Relaxed structures: CuZn(110) on ZrO2(−111) (baddeleyite structure)

The metal film is strained to fit the substrate, and the learned potential PET-MAD placed it. DFT then relaxed the substrate's upper half and the film's two nearest planes, with the rest of the film rigid.

The strained film alone (44 Cu and 44 Zn atoms), relaxed in r2SCAN+rVV10:
88
Lattice="10.0093 6.5657 0 -10.2545 6.5657 0 0 0 27.7848" pbc="T T F"
Zn 1.642 1.627 15.969
Zn -1.136 2.209 15.971
Zn -3.921 2.817 15.976
Zn 5.262 5.202 15.981
Zn 2.48 5.797 16
Zn -0.296 6.384 15.976
Zn -3.076 6.995 15.986
Zn -5.84 7.59 15.982
Zn 3.314 9.969 15.981
Zn 0.553 10.571 15.975
Zn -2.227 11.175 15.982
Cu 3.447 3.409 16.111
Cu 0.672 4.002 16.105
Cu -2.099 4.596 16.12
Cu -4.896 5.2 16.109
Cu -7.653 5.808 16.115
Cu 7.067 6.995 16.104
Cu 4.291 7.591 16.108
Cu 1.499 8.174 16.109
Cu -1.255 8.78 16.116
Cu -4.038 9.39 16.115
Cu -0.395 12.954 16.114
Cu 0.191 1.641 18.107
Cu -2.584 2.245 18.11
Zn 1.998 3.452 18.129
Zn -0.769 4.049 18.133
Zn -3.549 4.647 18.125
Cu 6.583 4.624 18.127
Zn -6.322 5.24 18.132
Cu 3.805 5.227 18.115
Zn -9.1 5.839 18.14
Cu 1.034 5.828 18.113
Cu -1.746 6.423 18.102
Zn 8.394 6.434 18.122
Cu -4.513 7.016 18.117
Zn 5.623 7.03 18.126
Cu -7.291 7.613 18.11
Zn 2.845 7.625 18.123
Zn 0.071 8.228 18.13
Zn -2.706 8.82 18.126
Zn -5.48 9.418 18.134
Cu 4.651 9.403 18.117
Cu 1.875 10.001 18.117
Cu -0.893 10.594 18.108
Zn 1.645 1.677 20.179
Zn -1.129 2.274 20.179
Zn -3.903 2.871 20.179
Cu 3.454 3.468 20.179
Cu 0.68 4.065 20.179
Cu -2.095 4.662 20.179
Cu -4.869 5.258 20.179
Zn 5.263 5.258 20.179
Cu -7.643 5.855 20.179
Zn 2.489 5.855 20.179
Zn -0.286 6.452 20.179
Zn -3.06 7.049 20.179
Cu 7.072 7.049 20.179
Zn -5.835 7.646 20.179
Cu 4.297 7.646 20.179
Cu 1.523 8.243 20.179
Cu -1.251 8.84 20.179
Cu -4.026 9.437 20.179
Zn 3.331 10.034 20.179
Zn 0.557 10.63 20.179
Zn -2.217 11.227 20.179
Cu -0.408 13.018 20.179
Cu 0.258 1.976 22.234
Cu -2.516 2.573 22.234
Zn 2.067 3.766 22.234
Zn -0.707 4.363 22.234
Zn -3.482 4.96 22.234
Cu 6.65 4.96 22.234
Zn -6.256 5.557 22.234
Cu 3.876 5.557 22.234
Zn -9.031 6.154 22.234
Cu 1.101 6.154 22.234
Cu -1.673 6.751 22.234
Zn 8.459 6.751 22.234
Cu -4.447 7.348 22.234
Zn 5.684 7.348 22.234
Cu -7.222 7.944 22.234
Zn 2.91 7.944 22.234
Zn 0.136 8.541 22.234
Zn -2.639 9.138 22.234
Zn -5.413 9.735 22.234
Cu 4.719 9.735 22.234
Cu 1.944 10.332 22.234
Cu -0.83 10.929 22.234

The substrate's slab alone (72 O and 36 Zr atoms), relaxed in r2SCAN+rVV10:
108
Lattice="10.0093 6.5657 0 -10.2545 6.5657 0 0 0 27.7848" pbc="T T F"
O 1.728 1.572 5.5
O -1.772 8.137 5.5
O 4.982 8.137 5.5
O -2.052 2.448 5.938
O -5.552 9.013 5.938
O 1.202 9.013 5.938
O -3.531 5.801 6.017
O 3.224 5.801 6.017
O -0.276 12.367 6.017
Zr -0.043 1.498 6.373
O 0.113 3.634 6.358
Zr -3.543 8.064 6.373
Zr 3.211 8.064 6.373
O -3.386 10.199 6.358
O 3.368 10.199 6.358
Zr -1.899 4.407 6.643
Zr 4.855 4.407 6.643
Zr 1.355 10.973 6.643
O -7.284 6 6.698
O -0.529 6 6.698
O 6.225 6 6.698
Zr -5.319 5.115 6.913
Zr 1.436 5.115 6.913
Zr -7.156 8.067 6.938
Zr -0.401 8.067 6.938
Zr 6.353 8.067 6.938
Zr -2.064 11.681 6.913
O -3.859 3.671 7.44
O 2.896 3.671 7.44
O -0.604 10.236 7.44
O -5.155 7.091 7.634
O 1.6 7.091 7.634
O 8.354 7.091 7.634
O 1.13 1.45 7.989
O -2.37 8.015 7.989
O 4.385 8.015 7.989
O -1.653 4.09 8.623
O 5.102 4.09 8.623
O 1.602 10.656 8.623
O -5.605 4.805 9.001
O 1.15 4.805 9.001
O -2.35 11.371 9.001
O -6.884 8.273 9.226
O -0.13 8.273 9.226
O 6.625 8.273 9.226
Zr -3.63 3.917 9.546
Zr 3.125 3.917 9.546
Zr -0.375 10.483 9.546
O -3.412 5.962 9.634
O 3.343 5.962 9.634
O -0.157 12.527 9.634
Zr -5.38 6.855 9.808
Zr 1.375 6.855 9.808
Zr 8.13 6.855 9.808
Zr 1.389 0.954 9.969
Zr -2.111 7.52 9.969
Zr 4.644 7.52 9.969
O -0.581 1.872 10.137
O -4.08 8.438 10.137
O 2.674 8.438 10.137
Zr -0.378 3.922 10.245
Zr -3.878 10.488 10.245
Zr 2.877 10.488 10.245
O -7.337 6.104 10.552
O -0.582 6.104 10.552
O 6.173 6.104 10.552
O 1.613 3.013 10.78
O -1.886 9.578 10.78
O 4.868 9.578 10.78
O -2.342 3.739 11.163
O 4.412 3.739 11.163
O 0.912 10.305 11.163
O -5.114 6.373 11.793
O 1.641 6.373 11.793
O 8.396 6.373 11.793
O -9.08 7.287 12.14
O -2.325 7.287 12.14
O 4.429 7.287 12.14
O -0.132 4.152 12.352
O -3.632 10.717 12.352
O 3.123 10.717 12.352
Zr 1.335 2.703 12.861
Zr -7.079 6.318 12.851
Zr -0.324 6.318 12.851
Zr 6.431 6.318 12.851
Zr -2.165 9.269 12.861
Zr 4.589 9.269 12.861
Zr -2.088 3.414 13.143
Zr 4.667 3.414 13.143
O -6.956 8.385 13.087
O -0.201 8.385 13.087
O 6.553 8.385 13.087
Zr 1.167 9.98 13.143
O -4.1 4.186 13.422
O 2.654 4.186 13.422
Zr -3.937 6.323 13.407
Zr 2.817 6.323 13.407
Zr 9.572 6.323 13.407
O -0.845 10.751 13.422
O -0.452 2.013 13.759
O -3.951 8.579 13.759
O 2.803 8.579 13.759
O -1.935 5.374 13.851
O 4.82 5.374 13.851
O 1.32 11.94 13.851
O -5.71 6.25 14.285
O 1.045 6.25 14.285
O 7.8 6.25 14.285

The strained film alone (44 Cu and 44 Zn atoms), relaxed in r2SCAN+rVV10:
88
Lattice="10.0093 6.5657 0 -10.2545 6.5657 0 0 0 27.7848" pbc="T T F"
Zn 1.488 1.613 16.158
Zn -1.286 2.209 16.158
Zn -4.061 2.806 16.158
Zn 5.105 5.194 16.158
Zn 2.331 5.791 16.158
Zn -0.443 6.388 16.158
Zn -3.218 6.984 16.158
Zn -5.992 7.581 16.158
Zn 3.174 9.969 16.158
Zn 0.4 10.566 16.158
Zn -2.375 11.163 16.158
Cu 3.296 3.403 16.3
Cu 0.522 4 16.3
Cu -2.252 4.597 16.3
Cu -5.027 5.194 16.3
Cu -7.801 5.791 16.3
Cu 9.688 6.388 16.3
Cu 6.914 6.985 16.3
Cu 4.139 7.582 16.3
Cu 1.365 8.178 16.3
Cu -1.409 8.775 16.3
Cu -4.184 9.372 16.3
Cu 0.1 1.905 18.297
Cu -2.675 2.502 18.297
Zn 4.683 3.099 18.325
Zn 1.908 3.696 18.325
Zn -0.866 4.293 18.325
Zn -3.64 4.89 18.325
Cu 6.492 4.889 18.297
Zn -6.415 5.487 18.325
Cu 3.717 5.486 18.297
Zn -9.189 6.083 18.325
Cu 0.943 6.083 18.297
Cu -1.832 6.68 18.297
Zn 8.3 6.68 18.325
Cu -4.606 7.277 18.297
Zn 5.526 7.277 18.325
Cu -7.38 7.874 18.297
Zn 2.751 7.874 18.325
Zn -0.023 8.471 18.325
Zn -2.797 9.068 18.325
Cu 4.56 9.664 18.297
Cu 1.786 10.261 18.297
Cu -0.989 10.858 18.297
Zn 1.488 1.61 20.378
Zn -1.286 2.207 20.378
Zn -4.06 2.804 20.378
Cu 3.297 3.401 20.378
Cu 0.523 3.998 20.378
Cu -2.252 4.594 20.378
Cu -5.026 5.191 20.378
Zn 5.106 5.191 20.378
Cu -7.8 5.788 20.378
Zn 2.331 5.788 20.378
Zn -0.443 6.385 20.378
Cu 9.689 6.385 20.378
Zn -3.217 6.982 20.378
Cu 6.914 6.982 20.378
Zn -5.992 7.579 20.378
Cu 4.14 7.579 20.378
Cu 1.366 8.176 20.378
Cu -1.409 8.773 20.378
Cu -4.183 9.37 20.378
Zn 3.174 9.966 20.378
Zn 0.4 10.563 20.378
Zn -2.374 11.16 20.378
Cu 0.101 1.909 22.433
Cu -2.673 2.505 22.433
Zn 4.684 3.102 22.433
Zn 1.91 3.699 22.433
Zn -0.865 4.296 22.433
Zn -3.639 4.893 22.433
Cu 6.493 4.893 22.433
Zn -6.413 5.49 22.433
Cu 3.719 5.49 22.433
Zn -9.188 6.087 22.433
Cu 0.944 6.087 22.433
Cu -1.83 6.684 22.433
Zn 8.302 6.684 22.433
Cu -4.605 7.281 22.433
Zn 5.527 7.28 22.433
Cu -7.379 7.877 22.433
Zn 2.753 7.877 22.433
Zn -0.022 8.474 22.433
Zn -2.796 9.071 22.433
Cu 4.562 9.668 22.433
Cu 1.787 10.265 22.433
Cu -0.987 10.862 22.433
